Relaxed crystal structures

Mo3N2 (Immm), relaxed in r2SCAN:
{"group": "Immm", "cell": {"a": 2.844, "b": 9.344, "c": 4.182}, "sites": [["Mo", "2c", 0.5, 0.5, 0], ["Mo", "4h", 0, 0.3596, 0.5], ["N", "4g", 0, 0.3217, 0]]}

ScSnH (Cmcm), relaxed in r2SCAN:
{"group": "Cmcm", "cell": {"a": 3.875, "b": 12.578, "c": 4.011}, "sites": [["Sc", "4c", 0, 0.1761, 0.25], ["Sn", "4c", 0, 0.4229, 0.25], ["H", "4c", 0, 0.7445, 0.25]]}
